Relaxed crystal structures

CaBi4Ti4O15 (Cmc21), relaxed in HSE06:
{"group": "A2_1am", "cell": {"a": 5.473, "b": 5.409, "c": 40.9}, "sites": [["Ca", "4a", 0.2636, 0.2602, 0], ["Bi", "8b", 0.2343, 0.2546, 0.1008], ["Bi", "8b", 0.1963, 0.2252, 0.2188], ["Ti", "8b", 0.2858, 0.7554, 0.0458], ["Ti", "8b", 0.2849, 0.7508, 0.1502], ["O", "4a", 0.3362, 0.8274, 0], ["O", "8b", 0.3353, 0.6888, 0.093], ["O", "8b", 0.2966, 0.8082, 0.1924], ["O", "8b", 0.1127, 0.0442, 0.0525], ["O", "8b", 0.0373, 0.5386, 0.0385], ["O", "8b", 0.0446, 0.9893, 0.1362], ["O", "8b", 0.0802, 0.4722, 0.1458], ["O", "8b", -0.0173, -0.0164, 0.2495]]}

Ti7GeO16 (Pmmm), relaxed in HSE06:
{"group": "Pmmm", "cell": {"a": 6.446, "b": 6.452, "c": 5.874}, "sites": [["Ge", "1a", 0, 0, 0], ["Ti", "1c", 0, 0, 0.5], ["Ti", "1f", 0.5, 0.5, 0], ["Ti", "1h", 0.5, 0.5, 0.5], ["Ti", "2r", 0, 0.5, 0.2483], ["Ti", "2s", 0.5, 0, 0.2496], ["O", "2i", 0.3013, 0, 0], ["O", "2j", 0.3048, 0, 0.5], ["O", "2k", 0.1953, 0.5, 0], ["O", "2l", 0.194, 0.5, 0.5], ["O", "4u", 0, 0.1921, 0.2427], ["O", "4v", 0.5, 0.305, 0.2503]]}

Pb2Bi2Ti4O13 (Imm2), relaxed in HSE06:
{"group": "Imm2", "cell": {"a": 7.315, "b": 7.189, "c": 10.329}, "sites": [["Bi", "4c", 0.2585, 0, 0.125], ["Pb", "4d", 0, 0.2546, 0.8764], ["Ti", "4c", 0.2609, 0, 0.6534], ["Ti", "4d", 0, 0.2462, 0.3981], ["O", "2a", 0, 0, 0.0174], ["O", "2a", 0, 0, 0.7269], ["O", "2a", 0, 0, 0.3525], ["O", "8e", 0.2035, 0.2142, 0.5369], ["O", "2b", 0, 0.5, 0.491], ["O", "2b", 0, 0.5, 0.0915], ["O", "8e", 0.1875, 0.3113, 0.2839]]}

TiO2 (Pbcn), relaxed in HSE06:
{"group": "Pbcn", "cell": {"a": 4.553, "b": 5.47, "c": 29.684}, "sites": [["Ti", "4a", 0, 0, 0], ["Ti", "8d", -0.001, 0.2922, 0.0835], ["Ti", "8d", 0.9993, 0.5758, 0.1673], ["Ti", "4c", 0, 0.8976, 0.25], ["O", "8d", 0.198, 0.281, 0.0258], ["O", "8d", 0.8017, 0.0092, 0.0577], ["O", "8d", 0.1985, 0.5697, 0.1097], ["O", "8d", 0.7976, 0.301, 0.1408], ["O", "8d", 0.2111, 0.849, 0.1937], ["O", "8d", 0.7758, 0.6005, 0.223]]}
